Relaxed surfaces of Nb3AgS6 (P63/mcm)

Miller indices refer to the conventional cell with roughly a = 5.8 Å, c = 14.1 Å. A slab's termination, or an adsorbate's site, needn't be the most stable one. Unless it was free, the lattice is the bulk crystal's, which may come from another functional.

A (0001) slab (4 Ag, 12 Nb and 24 S atoms, net moment 1.2 μB), relaxed in r2SCAN:
40
Lattice="5.8522 0 0 0 10.1363 0 0 0 28.1744" pbc="T T F"
Ag 5.814 0 7.681
S 2.005 0 9.178
S 4.844 1.749 9.217
S 1.951 3.394 9.202
S 4.869 5.068 9.237
S 1.951 6.742 9.202
S 4.844 8.387 9.217
Nb 0.016 0 10.758
Nb 2.881 1.708 10.751
Nb 0.04 3.399 10.76
Nb 2.904 5.068 10.757
Nb 0.04 6.738 10.76
Nb 2.881 8.429 10.751
S 1.982 0 12.285
S 4.848 1.721 12.26
S 1.941 3.354 12.327
S 4.9 5.068 12.301
S 1.941 6.783 12.327
S 4.848 8.415 12.26
Ag 5.816 0 14.047
Ag 2.963 5.068 14.127
S 0.985 1.715 15.848
S 0.985 8.422 15.848
S 3.878 0 15.873
S 3.931 3.347 15.914
S 0.944 5.068 15.89
S 3.931 6.789 15.914
Nb 0.022 0 17.417
Nb 2.886 1.669 17.414
Nb 0.045 3.361 17.423
Nb 2.91 5.068 17.416
Nb 0.045 6.776 17.423
Nb 2.886 8.467 17.414
S 3.91 0 18.937
S 0.975 1.674 18.972
S 3.934 3.319 18.958
S 0.921 5.068 18.996
S 3.934 6.818 18.958
S 0.975 8.462 18.972
Ag 2.964 5.068 20.493

A (0001) slab (2 Ag, 6 Nb and 12 S atoms, net moment 1.7 μB), relaxed in r2SCAN with the first 10 atoms held:
20
Lattice="5.8522 0 0 -2.9261 5.0681 0 0 0 26.3666" pbc="T T F"
S 3.873 0 10.472
S 0.99 1.714 10.472
S -1.936 3.354 10.472
Ag 0 0 12.279
S 1.98 0 14.087
S -0.99 1.714 14.087
S 1.936 3.354 14.087
Nb 0 0 15.628
Nb 2.926 1.689 15.628
Nb 0 3.379 15.628
S 3.907 0 7.385
S 0.973 1.685 7.385
S -1.953 3.384 7.385
Nb 0 0 8.914
Nb 2.926 1.689 8.916
Nb 0 3.379 8.916
S 2.014 0 17.186
S -1.007 1.744 17.186
S 1.919 3.324 17.186
Ag 0 0 18.692
